Relaxed surfaces of PdNiO3 (Cmmm)

Miller indices refer to the conventional cell with roughly a = 7.1 Å, b = 9.9 Å, c = 2.9 Å. A slab's termination, or an adsorbate's site, needn't be the most stable one. Unless it was free, the lattice is the bulk crystal's, which may come from another functional.

A (110) slab (4 Ni, 12 O and 4 Pd atoms, net moment 2.4 μB), relaxed in r2SCAN with the first 8 atoms held:
20
Lattice="2.8667 0 0 0 6.0627 0 0 0 24.388" pbc="T T F"
O 0 0.245 10.65
Ni 1.433 1.371 11.034
Pd 0 4.403 11.034
O 0 2.497 11.417
O 0 4.555 12.971
O 1.433 1.043 13.074
Pd 0 2.201 13.949
Ni 1.433 5.233 13.949
O 1.433 5.929 7.143
O 0 2.554 7.279
Pd 0 0.705 8.137
Ni 1.433 3.458 8.151
O 0 4.376 8.981
O 1.433 1.713 9.202
O 1.433 3.278 14.87
O 0 5.999 14.947
Ni 1.433 3.063 16.848
Pd 0 6.052 16.889
O 0 1.894 17.058
O 0 4.186 17.259

A (310) slab (10 Ni, 30 O and 10 Pd atoms, net moment 6.6 μB), relaxed in r2SCAN with the first 21 atoms held:
50
Lattice="2.8667 0 0 0 14.9679 0 0 0 27.9924" pbc="T T F"
O 1.433 8.868 11.595
Ni 1.433 2.792 11.949
O 0 3.978 11.864
Pd 0 10.276 11.949
O 0 1.605 12.035
O 1.433 11.684 12.303
O 0 6.479 12.493
Pd 0 0 13.13
Ni 1.433 7.484 13.13
O 0 8.489 13.767
O 1.433 3.284 13.957
O 0 13.363 14.225
Pd 0 4.692 14.311
Ni 1.433 12.176 14.311
O 0 10.99 14.396
O 1.433 6.1 14.665
O 0 0.896 14.855
Ni 1.433 1.9 15.492
Pd 0 9.384 15.492
O 0 2.905 16.129
O 1.433 12.668 16.318
O 0 13.108 7.412
Ni 1.433 14.279 7.719
O 0 0.553 7.855
Pd 0 11.335 8.322
O 0 9.461 8.926
Ni 1.433 8.421 9.591
O 0 7.191 9.654
O 1.433 14.449 9.671
Pd 0 0.931 9.855
O 1.433 2.278 9.947
O 0 11.951 10.159
Pd 0 5.608 10.757
Ni 1.433 12.966 10.895
O 0 13.887 11.577
O 0 7.709 16.337
Ni 1.433 6.596 16.522
O 0 5.402 16.727
Pd 0 14.087 16.652
O 1.433 0.48 16.956
O 0 10.221 17.325
Pd 0 3.874 17.902
Ni 1.433 11.386 17.878
O 1.433 7.344 18.282
O 0 12.424 18.444
Pd 0 8.701 18.839
O 1.433 9.924 19.414
O 0 4.988 19.556
Ni 1.433 6.176 19.851
O 0 7.322 20.355

A (130) slab (16 Ni, 48 O and 16 Pd atoms, net moment 10.9 μB), relaxed in r2SCAN with the first 28 atoms held:
80
Lattice="5.7333 0 0 0 11.9801 0 0 0 26.0834" pbc="T T F"
O 0 6.106 11.275
O 2.867 6.106 11.275
Ni 1.433 2.648 11.566
Ni 4.3 2.648 11.566
Pd 0 8.638 11.566
Pd 2.867 8.638 11.566
O 0 11.171 11.858
O 2.867 11.171 11.858
O 0 3.445 12.449
O 2.867 3.445 12.449
O 1.433 9.224 12.894
O 4.3 9.224 12.894
Pd 0 5.296 13.042
Pd 2.867 5.296 13.042
Ni 1.433 11.286 13.042
Ni 4.3 11.286 13.042
O 1.433 1.368 13.189
O 4.3 1.368 13.189
O 0 7.147 13.634
O 2.867 7.147 13.634
O 0 11.402 14.226
O 2.867 11.402 14.226
Pd 0 1.954 14.517
Pd 2.867 1.954 14.517
Ni 1.433 7.944 14.517
Ni 4.3 7.944 14.517
O 0 4.487 14.809
O 2.867 4.487 14.809
O 4.351 3.155 7.473
O 1.473 3.353 7.51
O 2.967 8.51 7.648
O 5.598 8.531 7.635
Ni 4.087 1.395 7.695
Pd 4.303 6.982 7.809
O 2.825 0.389 8.16
O 5.573 0.678 8.195
Ni 1.409 9.133 8.615
Ni 4.277 9.366 8.629
Pd 2.886 3.648 8.75
Pd 0.049 3.621 8.762
O 2.998 5.774 8.76
O 5.622 5.771 8.759
O 0.008 10.118 9.456
O 2.8 10.057 9.508
Pd 5.692 0.016 10.022
Ni 1.436 6.043 10.047
Pd 2.815 11.939 10.04
O 1.46 4.092 10.097
O 4.323 3.968 10.15
Ni 4.306 5.904 10.156
O 1.425 7.99 10.242
O 4.301 8.051 10.301
O 2.854 1.855 10.608
O 5.729 1.877 10.627
O 2.862 8.715 15.457
O 5.721 8.738 15.475
O 1.434 2.541 15.783
O 4.292 2.602 15.841
Ni 1.439 4.688 15.928
O 1.456 6.624 15.933
Ni 4.303 4.549 16.037
O 4.327 6.501 15.986
Pd 5.681 10.633 16.043
Pd 2.825 10.576 16.062
O 2.875 0.474 16.627
O 5.666 0.535 16.575
O 0.131 4.818 17.323
O 2.755 4.821 17.324
Pd 0.019 6.944 17.333
Pd 2.916 6.971 17.321
Ni 1.41 1.227 17.454
Ni 4.276 1.459 17.468
O 2.706 9.915 17.889
O 5.692 10.204 17.924
Pd 1.436 3.61 18.274
O 0.101 2.082 18.436
O 2.732 2.062 18.448
Ni 1.22 9.197 18.388
O 4.34 7.24 18.573
O 1.484 7.438 18.61

A (010) slab (12 Ni, 36 O and 12 Pd atoms, net moment 10.4 μB), relaxed in r2SCAN with the first 26 atoms held:
60
Lattice="2.8667 0 0 0 14.6128 0 0 0 28.9577" pbc="T T F"
O 0 2.199 11.978
O 0 5.107 11.978
O 0 9.505 11.978
O 0 12.414 11.978
O 1.433 0 12.141
O 1.433 7.306 12.141
Ni 1.433 1.827 13.108
Ni 1.433 5.48 13.108
Ni 1.433 9.133 13.108
Ni 1.433 12.786 13.108
O 1.433 3.653 14.076
O 1.433 10.96 14.076
O 0 1.454 14.238
O 0 5.852 14.238
O 0 8.76 14.238
O 0 13.159 14.238
Pd 0 0 15.527
Pd 0 3.653 15.527
Pd 0 7.306 15.527
Pd 0 10.96 15.527
O 0 1.454 16.817
O 0 5.852 16.817
O 0 8.76 16.817
O 0 13.159 16.817
O 1.433 3.653 16.979
O 1.433 10.96 16.979
O 0 6.36 7.195
O 0 7.776 7.279
O 0 14.078 7.498
Ni 1.433 12.896 8.141
Ni 1.433 5.472 8.182
Ni 1.433 0.865 8.377
Ni 1.433 8.493 8.378
O 0 11.807 8.662
O 0 4.444 8.77
O 0 1.729 9.342
O 0 9.227 9.345
O 1.433 6.875 9.476
O 1.433 14.013 9.633
Pd 0 3.432 10.485
Pd 0 10.841 10.503
Pd 0 7.1 10.82
Pd 0 14.364 10.872
Ni 1.433 9.301 17.895
Ni 1.433 1.729 17.981
Ni 1.433 5.84 18.032
Ni 1.433 12.725 17.972
O 1.433 14.531 18.621
O 0 10.005 18.804
O 1.433 7.767 18.897
O 0 1.908 19.296
O 0 5.704 19.3
O 0 12.488 19.416
Pd 0 3.793 19.658
Pd 0 14.42 20.016
Pd 0 7.45 20.366
Pd 0 10.799 20.544
O 1.433 14.29 21.284
O 0 9.139 21.391
O 1.433 6.821 21.49
